Relaxed structures: amorphous SiO2/HfO2 with an oxide layer of 75% Ti and 25% Ba

Each slab has the added oxide between SiO2 below and HfO2 above. Learned potentials melted, quenched and relaxed it. DFT then relaxed only its middle, for up to 12 steps.

A slab (Ba2Hf24O110Si24Ti6), relaxed in r2SCAN:
166
Lattice="10.5 0 0 0 10.5 0 0 0 29" pbc="T T F"
O 7.79 6.24 5.3
O 10.41 6.859 5.29
O 4.939 6.402 5.352
O 6.233 4.165 5.525
O 9.533 4.225 5.63
O 2.525 7.428 5.675
O 0.733 9.463 5.661
O 2.498 0.951 5.84
O 10.414 1.648 5.947
O 7.831 2.153 5.922
Si 6.339 5.727 5.855
Si 9.263 5.832 5.883
Si 0.988 7.881 6.01
O 5.089 1.95 6.084
Si 1.001 0.464 6.288
Si 6.422 2.822 6.393
Si 9.294 2.764 6.356
Si 3.802 6.824 6.467
Si 3.625 1.691 6.752
O 2.949 3.075 7.238
O 4.55 7.909 7.432
O 3.467 5.588 7.5
O 6.349 5.993 7.462
O 9.305 6.053 7.507
O 0.857 7.606 7.613
O 1.061 4.887 7.849
O 0.977 0.293 7.894
O 7.126 8.416 7.937
O 3.947 0.714 7.985
O 9.174 3.035 7.979
O 6.599 3.22 7.979
Si 2.572 4.368 8.113
Si 0.24 6.236 8.243
Si 5.906 7.375 8.167
O 9.079 9.995 8.625
O 6.504 0.295 8.73
Si 7.905 3.385 8.957
Si 7.565 9.588 8.956
Si 0.123 10.248 9.185
Si 5.001 0.598 9.261
O 7.686 4.871 9.579
O 2.95 4.159 9.662
O 5.644 7.152 9.709
O 9.855 6.371 9.752
O 0.783 8.915 9.901
O 8.201 2.437 10.219
O 1.611 6.231 10.249
O 4.383 9.913 10.153
O 0.224 0.915 10.326
O 5.294 1.811 10.346
O 7.525 9.257 10.526
Si 8.62 5.755 10.585
O 0.751 3.511 10.81
Si 1.88 4.68 10.797
Si 1.385 7.773 10.911
Ba 5.142 5.415 11.313
O 2.937 8.06 11.285
O 7.675 6.786 11.42
Si 0.522 2.007 11.48
Si 4.051 9.195 11.548
Si 8.407 3.067 11.701
O 8.928 4.617 11.738
Si 7.017 8.268 11.663
Si 5.614 1.945 11.96
O 5.4 8.367 12.04
O 2.65 4.823 12.168
O 6.903 2.975 12.296
O 0.503 7.714 12.255
O 9.618 2.213 12.385
O 1.734 1.693 12.469
O 4.359 2.743 12.498
O 3.423 10.228 12.62
O 5.972 0.585 12.737
O 7.648 8.784 13.068
Ti 3.191 3.704 13.623
Si 2.438 0.541 13.684
O 0.973 10.276 13.842
Ti 0.573 8.513 13.944
Ti 6.549 9.87 14.031
O 4.483 4.785 14.163
O 2.813 1.969 14.568
O 1.758 4.361 14.615
O 9.585 8.256 14.843
O 1.957 7.727 14.877
O 5.457 8.784 14.929
O 7.576 0.315 15.211
O 3.135 10.323 15.151
Ba 10.333 2.844 15.307
O 6.912 5.826 15.452
O 10.13 5.689 15.816
Hf 1.812 5.932 15.83
Hf 8.513 6.893 15.918
Hf 5.227 5.007 16.049
O 4.703 2.97 16.243
O 3.808 6.446 16.223
Hf 3.865 8.659 16.195
Ti 3.748 1.428 16.275
O 10.276 0.311 16.545
Ti 8.49 10.423 16.743
O 4.736 10.485 16.965
O 8.293 8.677 17.228
O 1.453 4.177 17.39
O 9.173 3.599 17.524
O 2.254 9.031 17.549
O 1.262 6.677 17.571
O 2.471 1.569 17.657
O 8.508 6.312 17.791
O 5.12 8.193 17.925
Hf 1.028 0.073 18.041
O 8.076 1.017 18.095
O 5.364 5 18.119
Hf 10.253 5.353 18.069
O 5.303 1.637 18.821
Hf 5.262 10.1 18.931
Hf 1.781 3.087 19.022
O 0.283 1.647 19.102
Hf 8.867 2.573 19.123
Hf 1.713 7.777 19.212
Ti 5.358 3.297 19.281
Hf 5.181 6.706 19.261
Hf 8.472 7.823 19.252
O 10.324 6.838 19.538
O 0.244 9.411 19.463
O 3.272 6.663 19.633
O 7.128 3.663 19.652
O 3.559 3.81 19.661
O 0.055 4.096 19.671
O 7.043 9.44 19.668
O 3.528 9.659 19.714
O 7.059 6.682 19.869
O 1.794 2.902 21.296
O 5.292 2.901 21.296
O 8.793 2.901 21.298
O 1.791 8.151 21.298
O 5.293 8.151 21.3
O 8.793 8.152 21.3
O 1.794 0.177 21.492
O 5.295 0.176 21.492
O 8.792 0.175 21.497
O 1.796 5.427 21.49
O 5.292 5.426 21.493
O 8.793 5.425 21.496
Hf 0.044 4.313 21.781
Hf 3.544 4.312 21.781
Hf 7.042 4.313 21.781
Hf 0.043 9.562 21.784
Hf 3.543 9.563 21.781
Hf 7.043 9.562 21.786
Hf 1.794 1.649 22.88
Hf 5.294 1.647 22.88
Hf 8.793 1.648 22.881
Hf 1.795 6.897 22.88
Hf 5.293 6.897 22.882
Hf 8.794 6.897 22.882
O 0.044 0.5 23.307
O 3.545 0.5 23.306
O 7.042 0.5 23.311
O 0.044 2.939 23.251
O 3.543 2.94 23.253
O 7.039 2.939 23.252
O 0.046 5.747 23.305
O 3.544 5.75 23.309
O 7.042 5.75 23.306
O 0.043 8.187 23.254
O 3.539 8.191 23.252
O 7.043 8.19 23.257

A slab (Ba2Hf24O110Si24Ti6), relaxed in r2SCAN:
166
Lattice="10.5 0 0 0 10.5 0 0 0 29" pbc="T T F"
O 7.074 5.351 5.286
O 8.519 3.264 5.357
O 4.987 6.878 5.446
O 9.658 9.838 5.477
O 0.181 1.954 5.625
O 0.359 4.674 5.638
O 10.15 7.222 5.649
O 5.812 2.971 5.724
O 2.232 6.563 5.716
O 7.643 7.976 5.726
O 3.707 4.437 5.761
Si 6.57 6.749 5.936
Si 9.993 3.36 6.048
Si 7.146 3.866 5.954
Si 3.713 6.039 6.109
Si 0.732 6.16 6.217
Si 9.18 8.419 6.153
Si 0.029 0.477 6.277
O 3.584 1.677 6.369
Si 4.358 3.107 6.458
O 1.559 10.446 6.485
Si 2.772 0.63 7.328
O 6.54 6.491 7.525
O 7.267 3.893 7.579
O 9.779 0.637 7.721
O 9.819 3.483 7.66
O 3.912 6.239 7.713
O 0.684 6.24 7.847
O 9.44 8.628 7.772
O 3.672 9.899 7.929
O 4.418 3.445 8.028
Si 8.556 4.02 8.534
Si 5.299 6.483 8.537
O 2.139 1.494 8.556
Si 9.726 9.904 8.798
O 8.817 5.601 8.857
O 5.218 7.992 9.122
Si 10.349 5.98 9.25
Si 4.223 9.255 9.33
Si 4.391 3.896 9.559
O 5.405 5.231 9.62
O 0.632 10.12 9.629
O 8.55 10.246 9.822
Si 1.441 1.031 9.953
O 8.573 3.259 9.954
O 4.987 10.469 10.117
O 2.98 4.287 10.209
O 0.3 4.728 10.231
O 10.083 7.276 10.217
O 2.991 8.706 10.205
O 0.397 2.105 10.517
O 4.949 2.627 10.454
Si 9.993 3.393 10.886
O 7.53 8.163 10.879
O 2.729 1.036 10.957
Si 4.347 1.173 11.025
Si 8.085 9.656 11.231
Si 8.893 7.35 11.354
O 2.109 6.743 11.694
Si 2.646 8.29 11.738
Ti 2.627 5.023 11.877
O 7.47 0.314 12.096
Ba 6.927 4.09 12.059
O 9.375 8.869 12.107
O 8.579 6.124 12.242
O 1.47 9.3 12.222
O 9.514 3.517 12.369
O 4.311 5.177 12.437
O 4.849 1.069 12.545
O 3.933 8.46 12.678
Si 0.188 9.155 13.19
O 2.031 4.112 13.395
Ti 6.248 0.326 13.489
O 10.284 0.065 13.858
O 0.36 7.796 14.013
O 6.224 9.162 13.979
O 5.599 3.684 14.308
Ti 4.4 5.206 14.326
Ti 4.713 8.066 14.339
Ba 9.55 5.313 14.585
O 5.67 6.437 14.561
O 3.171 6.694 14.595
O 2.278 1.708 14.688
O 6.797 1.421 14.806
Si 2.141 3.313 14.861
Hf 0.684 0.796 15.473
Si 6.389 2.857 15.471
Ti 1.725 7.542 15.513
O 3.418 4.076 15.579
O 0.724 3.42 15.679
O 4.091 8.993 15.697
O 7.712 3.734 15.773
O 1.087 9.422 15.833
O 0.81 6.275 16.112
O 5.629 2.636 16.907
O 10.177 0.64 17.254
O 2.366 7.956 17.424
O 9.119 5.635 17.475
O 2.421 2.723 17.584
O 5.862 5.14 17.613
O 6.049 7.951 17.58
O 6 10.386 17.643
O 2.513 5.234 17.722
O 9.2 8.549 17.732
O 2.507 10.499 17.698
O 9.503 3.095 17.75
Hf 0.812 3.978 17.846
Hf 4.124 3.971 17.788
Hf 7.763 4.163 17.807
Hf 4.215 9.206 17.762
Hf 0.718 9.322 17.916
Ti 7.468 9.062 18.202
Hf 5.942 1.306 19.055
Hf 2.503 1.397 19.125
Hf 9.525 1.537 19.053
O 7.55 2.513 19.066
Hf 2.394 6.643 19.097
Hf 5.858 6.551 19.095
Hf 9.376 6.764 19.097
O 4.317 2.532 19.214
O 4.135 7.77 19.221
O 0.656 7.804 19.283
O 0.76 2.572 19.399
O 0.579 5.3 19.47
O 7.573 7.808 19.531
O 4.224 10.495 19.546
O 7.789 10.498 19.465
O 0.638 0.039 19.562
O 4.19 5.237 19.561
O 7.664 5.296 19.566
O 2.425 1.163 21.209
O 5.931 1.16 21.208
O 9.428 1.163 21.212
O 2.425 6.414 21.21
O 5.93 6.41 21.206
O 9.431 6.411 21.206
O 2.429 3.884 21.405
O 5.929 3.883 21.399
O 9.43 3.883 21.407
O 2.428 9.136 21.407
O 5.93 9.132 21.402
O 9.428 9.134 21.402
Hf 0.679 5 21.694
Hf 4.179 4.998 21.69
Hf 7.679 4.998 21.688
Hf 0.677 10.25 21.694
Hf 4.179 10.248 21.691
Hf 7.679 10.25 21.692
Hf 2.429 2.412 22.794
Hf 5.928 2.412 22.791
Hf 9.428 2.412 22.798
Hf 2.428 7.662 22.795
Hf 5.929 7.66 22.791
Hf 9.428 7.661 22.792
O 0.678 1.117 23.169
O 4.178 1.115 23.163
O 7.679 1.117 23.168
O 0.679 3.56 23.221
O 4.18 3.557 23.217
O 7.675 3.56 23.219
O 0.676 6.367 23.169
O 4.181 6.365 23.164
O 7.68 6.366 23.161
O 0.676 8.81 23.219
O 4.179 8.807 23.218
O 7.677 8.809 23.219

A slab (Ba2Hf24O110Si24Ti6), relaxed in r2SCAN:
166
Lattice="10.5 0 0 0 10.5 0 0 0 29" pbc="T T F"
O 1.726 0.815 5.245
O 8.563 4.352 5.299
O 4.494 1.259 5.444
O 8.873 7.211 5.378
O 9.904 9.843 5.366
O 7.326 1.817 5.569
O 9.898 2.016 5.603
O 2.766 3.223 5.626
Si 0.227 0.651 5.907
Si 2.967 1.622 5.937
O 5.592 3.574 5.85
O 6.58 5.995 5.907
Si 8.563 2.838 5.984
Si 8.208 5.837 5.955
Si 5.797 2.002 6.112
O 1.761 5.754 6.131
Si 9.53 8.482 6.194
Si 2.728 4.519 6.58
Si 5.654 4.928 6.716
O 0.451 7.987 6.748
O 4.114 5.325 6.841
Si 1.43 6.865 7.282
O 8.553 8.902 7.407
O 0.432 0.506 7.523
O 2.876 1.287 7.532
O 8.64 5.703 7.526
O 8.455 3.114 7.598
O 5.712 1.647 7.683
O 2.737 7.598 7.912
O 2.188 3.916 7.995
O 6.353 4.644 8.162
Si 7.969 4.474 8.372
Si 1.719 0.686 8.507
O 0.811 6.047 8.534
O 6.681 10.021 8.825
Si 8.082 9.222 8.905
Si 5.971 0.944 9.107
O 2.307 9.826 9.12
Si 1.477 4.74 9.201
Si 2.784 8.323 9.34
O 1.499 1.684 9.725
O 7.858 7.82 9.732
O 0.289 3.945 9.921
O 4.297 7.999 9.855
O 9.122 10.064 9.857
O 4.663 0.609 10.036
O 6.831 2.011 9.955
O 7.998 4.345 9.985
O 2.604 4.985 10.345
O 5.327 4.221 10.497
O 1.806 7.783 10.529
Si 0.614 2.577 10.735
Si 6.782 3.464 10.678
O 9.652 1.885 10.908
Si 9.577 0.288 11.244
Si 7.515 7.87 11.334
Si 4.716 7.812 11.406
Ti 3.982 4.823 11.484
O 0.588 10.269 11.543
Si 4.468 0.3 11.615
O 6.098 7.004 11.582
O 7.062 9.37 11.65
O 2.995 0.744 12.125
O 3.55 6.803 12.139
Si 1.96 7.509 12.112
O 4.516 9.24 12.065
O 1.249 2.819 12.173
O 6.961 3.325 12.242
O 8.739 7.344 12.239
O 5.566 1.036 12.513
O 8.882 0.248 12.704
O 0.735 6.669 12.684
Si 1.706 10.384 12.701
O 3.85 3.677 12.784
O 2.093 8.841 13.01
Ti 7.086 10.484 13.226
Ba 9.255 3.26 13.486
Si 9.781 6.967 13.451
Ti 5.912 2.69 13.807
O 1.359 0.735 14.008
Hf 2.417 2.542 13.962
O 7.178 1.551 14.342
O 9.37 5.676 14.281
O 6.756 9.303 14.445
O 1.265 3.997 14.613
O 6.554 4.154 14.616
O 9.87 8.006 14.705
O 4.345 2.216 14.823
O 7.356 6.894 15.542
O 9.967 2.308 15.752
O 4.311 8.832 15.927
Ba 10.079 10.284 16.012
Ti 9.254 6.681 16.139
O 2.194 2.233 16.169
Hf 6.242 8.494 16.227
Ti 0.614 3.502 16.262
Hf 6.42 5.138 16.309
O 4.517 4.404 16.41
O 9.646 4.909 16.607
Ti 3.909 2.321 16.765
O 7.49 9.807 17.102
O 5.395 6.655 17.269
O 4.313 0.712 17.363
O 10.384 7.395 17.471
O 1.847 4.42 17.584
Hf 3.579 9.255 17.633
O 1.718 10.136 17.628
O 7.001 3.765 17.687
O 7.91 6.363 17.841
O 2.753 7.229 17.937
Hf 3.675 5.395 17.988
O 10.158 2.979 18.389
O 4.178 3.155 18.55
Hf 8.856 4.559 18.475
O 5.429 8.81 18.51
O 9.497 0.021 18.866
Hf 7.519 10.328 18.995
Hf 1.085 6.979 19.116
Hf 6.415 6.978 19.198
Hf 0.892 0.064 19.361
Hf 5.944 3.477 19.437
Hf 1.218 3.651 19.379
O 10.346 5.347 19.513
O 5.057 5.426 19.459
O 7.106 1.752 19.716
O 1.89 1.758 19.814
O 2.357 5.371 19.831
O 7.453 5.049 19.921
O 7.608 8.558 19.887
O 1.778 8.775 19.856
O 0.905 3.491 21.499
O 6.155 3.491 21.505
O 0.903 6.992 21.5
O 6.153 6.993 21.506
O 0.903 10.49 21.5
O 6.152 10.492 21.506
O 3.434 3.492 21.699
O 8.682 3.492 21.703
O 3.432 6.991 21.699
O 8.681 6.995 21.703
O 3.431 10.492 21.7
O 8.68 10.492 21.703
Hf 2.32 1.742 21.983
Hf 7.569 1.743 21.991
Hf 2.321 5.24 21.984
Hf 7.571 5.242 21.989
Hf 2.319 8.741 21.984
Hf 7.567 8.743 21.992
Hf 4.906 3.49 23.089
Hf 10.158 3.491 23.087
Hf 4.904 6.99 23.09
Hf 10.156 6.992 23.087
Hf 4.903 10.491 23.09
Hf 10.156 10.491 23.087
O 0.951 1.742 23.455
O 3.759 1.742 23.512
O 6.2 1.741 23.462
O 9.011 1.743 23.516
O 0.952 5.239 23.455
O 3.76 5.241 23.514
O 6.201 5.241 23.46
O 9.012 5.244 23.515
O 0.951 8.742 23.458
O 3.759 8.741 23.512
O 6.199 8.741 23.465
O 9.011 8.744 23.516

A slab (Ba2Hf24O110Si24Ti6), relaxed in r2SCAN:
166
Lattice="10.5 0 0 0 10.5 0 0 0 29" pbc="T T F"
O 9.453 1.031 5.286
O 2.692 1.472 5.298
O 0.976 9.902 5.278
O 3.265 4.152 5.521
O 4.354 6.725 5.544
O 9.105 8.671 5.485
O 3.424 9.337 5.471
O 8.498 3.562 5.667
Si 9.963 10.041 5.797
O 0.69 3.065 5.916
Si 2.359 10.477 5.893
Si 2.338 2.895 6.048
O 5.934 4.643 5.956
O 8.193 6.123 6.011
Si 9.647 2.476 6.081
Si 4.397 5.188 6.159
Si 4.208 8.184 6.291
Si 7.524 4.675 6.396
Si 8.807 7.499 6.618
O 5.645 8.907 6.569
O 9.979 10.101 7.42
O 2.252 0.192 7.525
O 10.143 7.243 7.481
O 9.347 2.107 7.644
O 2.799 2.696 7.605
O 3.351 7.867 7.644
O 3.961 5.355 7.727
O 7.769 8.031 7.725
O 7.481 0.161 7.771
Si 6.704 9.219 7.755
O 7.533 4.379 7.982
Si 9.003 0.622 8.201
Si 2.952 1.328 8.47
Si 3.072 6.487 8.479
O 1.5 6.109 8.613
O 4.458 0.77 8.733
Si 0.074 6.745 8.97
O 5.971 9.184 9.191
Si 8.045 4.863 9.439
O 9.38 5.75 9.368
O 8.978 0.556 9.829
O 2.025 1.517 9.789
Si 5.302 10.483 9.871
O 3.715 6.318 9.958
O 8.469 3.555 10.271
O 6.889 5.617 10.328
O 0.407 7.622 10.29
O 6.402 1.03 10.479
O 3.392 3.517 10.645
Si 7.909 0.75 11.049
Si 3.477 5.122 11.034
O 4.348 9.889 10.996
Si 2.293 2.387 11.144
O 2.143 5.519 11.781
Si 0.721 8.085 11.829
O 2.051 9.032 11.827
Si 8.472 3.491 11.896
Si 6.346 5.412 11.857
O 1.194 3.123 12.027
O 4.769 5.128 12.002
O 7.673 9.984 12.038
O 2.919 1.218 12.134
O 8.407 1.889 12.101
O 9.999 9.077 12.105
Si 3.232 10.083 12.131
O 6.98 3.994 12.402
O 9.522 4.462 12.597
O 6.656 6.629 12.838
Ti 0.841 4.833 12.893
O 0.649 6.982 13.043
Si 8.829 9.496 13.081
O 3.914 9.902 13.565
Ba 5.084 2.286 13.703
O 9.346 0.204 14.009
O 8.199 8.454 14.144
O 1.412 5.047 14.576
Ti 7.219 6.926 14.553
O 1.313 9.191 14.834
O 0.534 2.302 14.864
Ti 0.425 0.474 15.02
O 7.929 5.366 15.093
Hf 1.319 7.107 15.193
Ti 3.271 9.737 15.319
O 3.361 7.755 15.387
O 2.339 0.832 15.503
O 3.819 3.496 15.551
O 6.424 3.243 15.697
O 6.05 7.376 15.793
O 4.879 0.082 15.918
Ba 7.529 10.264 16.017
Hf 2.02 2.818 16.074
O 10.049 7.183 16.066
Si 7.626 4.216 16.19
O 9.985 0.3 16.538
O 8.983 3.505 16.64
Hf 4.386 7.491 17.114
Hf 4.919 3.602 17.256
O 1.782 6.758 17.276
O 1.493 4.266 17.437
O 3.237 9.314 17.424
O 6.858 4.866 17.529
O 4.205 5.509 17.498
O 3.564 1.985 17.579
O 0.987 1.817 17.853
O 6.164 1.867 17.941
O 5.794 8.958 17.929
Hf 4.739 0.28 18.012
Hf 10.331 7.115 18.01
Hf 10.241 3.508 18.206
O 0.476 9.04 18.213
Ti 10.198 0.263 18.386
O 8.392 7.445 18.632
O 8.486 10.131 18.589
O 9.494 5.262 18.82
O 9.041 2.047 19.036
Hf 2.588 5.518 18.965
O 3.577 7.364 19.138
O 3.645 3.776 19.277
Hf 7.545 5.565 19.328
Hf 2.252 8.927 19.289
Hf 2.422 2.084 19.386
Hf 7.161 8.839 19.386
O 3.44 0.216 19.549
Ti 7.274 1.921 19.471
O 6.247 0.246 19.849
O 6.687 3.647 19.836
O 1.084 7.06 19.778
O 0.922 0.282 19.872
O 1.019 3.6 19.878
O 6.274 7.031 19.881
O 2.249 1.91 21.486
O 7.5 1.91 21.488
O 2.249 5.404 21.484
O 7.499 5.406 21.489
O 2.248 8.909 21.481
O 7.497 8.908 21.487
O 4.971 1.905 21.676
O 10.222 1.913 21.682
O 4.971 5.402 21.681
O 10.22 5.408 21.68
O 4.97 8.904 21.678
O 10.22 8.909 21.682
Hf 0.836 0.16 21.968
Hf 6.087 0.155 21.969
Hf 0.839 3.661 21.97
Hf 6.089 3.654 21.969
Hf 0.834 7.158 21.966
Hf 6.085 7.154 21.97
Hf 3.503 1.904 23.069
Hf 8.752 1.909 23.073
Hf 3.5 5.402 23.07
Hf 8.752 5.406 23.073
Hf 3.498 8.903 23.067
Hf 8.748 8.907 23.072
O 2.205 0.155 23.441
O 7.455 0.158 23.444
O 2.208 3.658 23.445
O 7.457 3.658 23.446
O 2.204 7.159 23.437
O 7.454 7.161 23.444
O 4.647 0.154 23.491
O 9.897 0.159 23.494
O 4.65 3.651 23.495
O 9.9 3.66 23.499
O 4.645 7.152 23.493
O 9.896 7.157 23.495

A slab (Ba2Hf24O110Si24Ti6), relaxed in r2SCAN:
166
Lattice="10.5 0 0 0 10.5 0 0 0 29" pbc="T T F"
O 9.097 1.572 5.136
O 8.231 4.339 5.224
O 7.171 6.848 5.226
O 8.261 9.441 5.281
O 0.413 10.182 5.525
Si 9.341 0.075 5.787
Si 8.939 3.014 5.927
O 5.529 4.785 5.896
Si 7.1 5.345 5.906
Si 7.196 8.347 5.913
O 5.653 8.899 5.931
O 3.192 10.084 5.877
O 5.599 0.946 6.11
O 2.897 3.779 6.349
O 10.487 3.394 6.438
Si 4.717 10.113 6.497
Si 1.708 10.411 6.508
O 1.726 1.472 6.947
O 7.702 2.66 6.951
Si 1.526 3.075 7.012
Si 4.393 4.19 6.954
Si 6.295 1.896 7.248
O 9.164 0.213 7.404
O 7.702 8.119 7.443
O 7.541 5.536 7.466
O 5.116 2.912 7.65
O 1.435 9.415 7.765
O 4.487 10.1 8.106
O 4.138 5.215 8.187
O 6.744 0.899 8.44
Si 7.386 6.855 8.409
O 1.603 3.578 8.546
Si 8.28 0.438 8.725
O 5.848 6.997 8.908
O 9.073 1.641 9.441
Si 1.436 9.398 9.392
Si 4.921 5.797 9.501
O 8.409 6.714 9.637
Si 4.308 10.079 9.723
O 8.125 9.727 9.79
O 0.709 8.026 9.854
O 0.733 0.251 9.983
O 2.936 9.257 9.967
Si 1.465 3.834 10.104
O 5.824 4.685 10.331
O 4.055 1.008 10.437
O 1.136 5.393 10.384
O 5.559 9.364 10.442
Si 10.247 1.43 10.533
O 3.941 6.539 10.53
O 0.298 2.933 10.744
O 2.818 3.236 10.707
Si 0.835 6.875 10.974
Si 7.058 9.504 11.02
Si 8.399 6.822 11.258
Si 3.267 1.906 11.54
O 7.409 2.853 11.618
Si 6.706 4.31 11.66
O 7.535 8.108 11.695
O 9.93 6.864 11.789
O 9.52 1.063 11.922
O 7.841 5.443 11.88
O 7.083 0.246 12.057
Si 3.5 6.596 12.094
O 1.962 7.176 12.103
O 2.077 1.237 12.396
Si 8.022 1.533 12.396
O 3.311 5.026 12.502
O 4.343 2.525 12.587
O 5.847 4.472 13.054
O 4.439 7.324 13.137
Si 4.296 3.978 13.278
O 8.22 1.883 13.942
Hf 1.626 0.997 14.411
Ba 1.121 5.112 14.355
O 6.588 7.81 14.598
O 3.714 4.08 14.744
O 3.403 1.267 15.02
Ti 4.753 7.685 15.003
O 3.684 9.16 15.134
O 1.124 9.744 15.162
O 0.822 2.528 15.27
O 6.191 1.141 15.448
Ba 7.433 4.487 15.442
O 3.146 6.694 15.548
Ti 7.989 1.006 15.595
O 8.447 9.757 15.763
Ti 4.64 0.322 15.916
Ti 2.006 8.377 16.032
O 9.934 4.65 16.093
Ti 7.407 8.315 16.119
O 0.683 7.057 16.259
O 5.492 6.342 16.448
O 8.404 6.771 16.415
O 8.871 2.129 16.636
Hf 3.919 4.915 16.586
O 5.651 9.191 16.554
O 5.321 3.506 16.725
Ti 9.967 6.124 17.224
Hf 0.201 2.922 17.323
O 2.24 4.31 17.514
O 4.411 0.816 17.646
O 2.369 8.71 17.712
O 1.442 1.506 17.936
O 7.238 4.596 18.192
O 7.172 8.216 18.164
O 6.854 1.036 18.307
Hf 5.745 2.78 18.501
O 10.354 4.644 18.495
Hf 6.04 6.399 18.483
Hf 5.603 9.754 18.617
O 4.466 5.144 18.692
O 9.39 6.699 19.015
O 4.728 7.832 19.017
O 9.416 2.611 19.212
O 9.395 9.935 19.344
Hf 2.624 1.147 19.482
O 4.045 2.733 19.49
Hf 2.678 4.508 19.561
Hf 8.61 4.51 19.638
Hf 8.335 1.049 19.707
Hf 2.838 8.347 19.665
Hf 8.469 8.271 19.75
O 4.059 10.094 19.8
O 2.054 6.418 20.043
O 1.643 2.906 20.198
O 7.035 2.942 20.166
O 7.099 6.38 20.193
O 6.931 9.813 20.207
O 1.63 9.909 20.18
O 2.94 1.146 21.795
O 8.192 1.153 21.802
O 2.942 4.65 21.797
O 8.192 4.644 21.802
O 2.941 8.148 21.8
O 8.191 8.148 21.801
O 0.413 1.147 21.991
O 5.664 1.149 21.991
O 0.414 4.649 21.993
O 5.664 4.647 21.995
O 0.413 8.148 21.994
O 5.665 8.147 21.996
Hf 1.528 2.898 22.277
Hf 6.781 2.898 22.287
Hf 1.529 6.399 22.283
Hf 6.778 6.397 22.285
Hf 1.529 9.898 22.281
Hf 6.779 9.899 22.282
Hf 4.192 1.146 23.381
Hf 9.444 1.148 23.386
Hf 4.192 4.646 23.383
Hf 9.444 4.647 23.386
Hf 4.193 8.146 23.384
Hf 9.443 8.148 23.385
O 0.092 2.897 23.806
O 2.898 2.899 23.75
O 5.339 2.896 23.809
O 8.149 2.901 23.765
O 0.091 6.398 23.809
O 2.898 6.398 23.758
O 5.34 6.396 23.809
O 8.149 6.399 23.758
O 0.091 9.898 23.809
O 2.898 9.902 23.756
O 5.339 9.897 23.806
O 8.149 9.901 23.756
